Relaxed structures: Fm-3m K2O(111) on P63/mmc WSe2(0001)

4 cells of K2O(111) on 7 of WSe2(0001), with [1-10] along [5-4-10]; the film is strained by −2.5% and −2.5% in the plane and +3.0% along its normal. The learned potential PET-MAD placed the film on the substrate, for up to three pairs of terminations. DFT then relaxed up to 6 Å on each side of the interface, with the rest of the substrate held and the rest of the film rigid, and the same atoms of each slab alone.

The interface (40 K, 20 O, 56 Se and 28 W atoms), relaxed in r2SCAN+rVV10:
144
Lattice="-1.6497 8.5719 0 -6.5986 -5.7146 0 0 0 57.6" pbc="T T F"
Se -6.592 -1.912 7.104
Se -3.293 -1.912 7.104
Se -4.942 0.946 7.104
Se -1.643 0.946 7.104
Se -6.592 3.803 7.104
Se -3.293 3.803 7.104
Se -1.643 6.66 7.104
W -6.595 -3.817 8.767
W -4.945 -0.959 8.767
W -1.646 -0.959 8.767
W -6.595 1.898 8.767
W -3.296 1.898 8.767
W -4.945 4.755 8.767
W -1.646 4.755 8.767
Se -6.595 -1.912 10.428
Se -3.296 -1.912 10.428
Se -4.945 0.945 10.428
Se -1.646 0.945 10.428
Se -6.595 3.803 10.428
Se -3.296 3.803 10.428
Se -1.646 6.66 10.428
Se -6.599 -3.81 13.744
Se -4.949 -0.952 13.744
Se -1.65 -0.952 13.744
Se -6.599 1.905 13.744
Se -3.299 1.905 13.744
Se -4.949 4.762 13.744
Se -1.65 4.762 13.744
W -6.599 -1.905 15.41
W -3.299 -1.905 15.41
W -4.949 0.952 15.41
W -1.65 0.952 15.41
W -6.599 3.81 15.41
W -3.299 3.81 15.41
W -1.65 6.667 15.41
Se -6.599 -3.81 17.076
Se -4.949 -0.952 17.076
Se -1.65 -0.952 17.076
Se -6.599 1.905 17.076
Se -3.299 1.905 17.076
Se -4.949 4.762 17.076
Se -1.65 4.762 17.076
Se -6.599 -1.905 20.285
Se -3.299 -1.905 20.285
Se -4.949 0.952 20.285
Se -1.65 0.952 20.285
Se -6.599 3.81 20.285
Se -3.299 3.81 20.285
Se -1.65 6.667 20.285
W -6.599 -3.81 21.952
W -4.949 -0.952 21.952
W -1.65 -0.952 21.952
W -6.599 1.905 21.952
W -3.299 1.905 21.952
W -4.949 4.762 21.952
W -1.65 4.762 21.952
Se -6.599 -1.905 23.618
Se -3.299 -1.905 23.618
Se -4.949 0.952 23.618
Se -1.65 0.952 23.618
Se -6.599 3.81 23.618
Se -3.299 3.81 23.618
Se -1.65 6.667 23.618
Se -6.61 -3.805 26.871
Se -4.963 -0.942 26.865
Se -1.66 -0.94 26.871
Se -6.617 1.914 26.87
Se -3.31 1.915 26.866
Se -4.963 4.768 26.865
Se -1.666 4.774 26.866
W -6.618 -1.898 28.532
W -3.309 -1.901 28.532
W -4.963 0.967 28.532
W -1.664 0.964 28.542
W -6.609 3.814 28.542
W -3.313 3.818 28.536
W -1.666 6.673 28.542
Se -6.605 -3.797 30.208
Se -4.963 -0.943 30.179
Se -1.67 -0.939 30.208
Se -6.612 1.907 30.211
Se -3.321 1.917 30.208
Se -4.957 4.777 30.207
Se -1.662 4.763 30.208
K -1.637 1.936 33.308
K -5.75 3.368 33.309
K -2.445 6.223 33.305
K -4.923 -0.916 33.429
O -6.577 -5.681 34.456
O -3.271 -2.824 34.476
O -7.402 -1.396 34.476
O -4.103 1.467 34.478
K -5.757 -3.315 35.326
K -2.433 -0.441 35.334
K -6.588 1 35.334
K -3.275 3.846 35.332
K -6.576 -5.676 37.211
K -3.277 -2.823 37.204
K -7.4 -1.394 37.204
K -4.101 1.466 37.203
O -5.752 -3.299 38.186
O -2.449 -0.439 38.186
O -6.577 0.991 38.186
O -3.276 3.846 38.191
K -4.926 -0.915 39.117
K -1.627 1.942 39.117
K -5.751 3.371 39.117
K -2.451 6.228 39.117
K -5.751 -3.296 40.975
K -2.451 -0.439 40.975
K -6.576 0.99 40.975
K -3.276 3.847 40.975
O -4.926 -0.917 41.933
O -1.627 1.941 41.933
O -5.751 3.369 41.933
O -2.451 6.226 41.933
K -6.576 -5.677 42.884
K -3.276 -2.82 42.884
K -7.401 -1.391 42.884
K -4.101 1.466 42.884
K -4.926 -0.915 44.742
K -1.627 1.942 44.742
K -5.751 3.371 44.742
K -2.451 6.228 44.742
O -6.573 -5.68 45.676
O -3.274 -2.823 45.676
O -7.398 -1.394 45.676
O -4.099 1.463 45.676
K -5.754 -3.298 46.639
K -2.455 -0.441 46.639
K -6.579 0.988 46.639
K -3.28 3.845 46.639
K -6.574 -5.679 48.49
K -3.275 -2.821 48.49
K -7.399 -1.393 48.49
K -4.1 1.464 48.49
O -5.752 -3.298 49.436
O -2.453 -0.441 49.436
O -6.577 0.988 49.436
O -3.278 3.845 49.436
K -4.928 -0.92 50.523
K -1.629 1.937 50.523
K -5.753 3.366 50.523
K -2.454 6.223 50.523

The strained slab of Fm-3m K2O(111) alone (40 K and 20 O atoms), relaxed in r2SCAN+rVV10:
60
Lattice="-1.6497 8.5719 0 -6.5986 -5.7146 0 0 0 30.24" pbc="T T F"
K -4.928 -0.913 6.569
K -1.629 1.945 6.569
K -5.753 3.373 6.569
K -2.453 6.23 6.569
O -6.577 -5.673 7.601
O -3.278 -2.816 7.601
O -7.402 -1.387 7.601
O -4.103 1.47 7.601
K -5.753 -3.293 8.55
K -2.454 -0.436 8.55
K -6.578 0.993 8.55
K -3.279 3.85 8.55
K -6.579 -5.672 10.4
K -3.28 -2.815 10.4
K -7.404 -1.386 10.4
K -4.104 1.471 10.4
O -5.754 -3.29 11.349
O -2.455 -0.433 11.349
O -6.579 0.996 11.349
O -3.28 3.853 11.349
K -4.93 -0.909 12.307
K -1.631 1.949 12.307
K -5.755 3.377 12.307
K -2.455 6.235 12.307
K -5.755 -3.29 14.165
K -2.455 -0.432 14.165
K -6.579 0.996 14.165
K -3.28 3.854 14.165
O -4.93 -0.91 15.123
O -1.63 1.947 15.123
O -5.755 3.376 15.123
O -2.455 6.233 15.123
K -6.579 -5.671 16.074
K -3.28 -2.813 16.074
K -7.404 -1.385 16.074
K -4.105 1.473 16.074
K -4.93 -0.909 17.932
K -1.631 1.949 17.932
K -5.755 3.377 17.932
K -2.455 6.235 17.932
O -6.577 -5.673 18.866
O -3.278 -2.816 18.866
O -7.402 -1.387 18.866
O -4.103 1.47 18.866
K -5.758 -3.292 19.829
K -2.459 -0.434 19.829
K -6.583 0.994 19.829
K -3.283 3.852 19.829
K -6.578 -5.672 21.68
K -3.279 -2.815 21.68
K -7.403 -1.386 21.68
K -4.104 1.471 21.68
O -5.756 -3.291 22.625
O -2.457 -0.434 22.625
O -6.581 0.995 22.625
O -3.282 3.852 22.625
K -4.932 -0.913 23.713
K -1.633 1.944 23.713
K -5.757 3.373 23.713
K -2.458 6.23 23.713
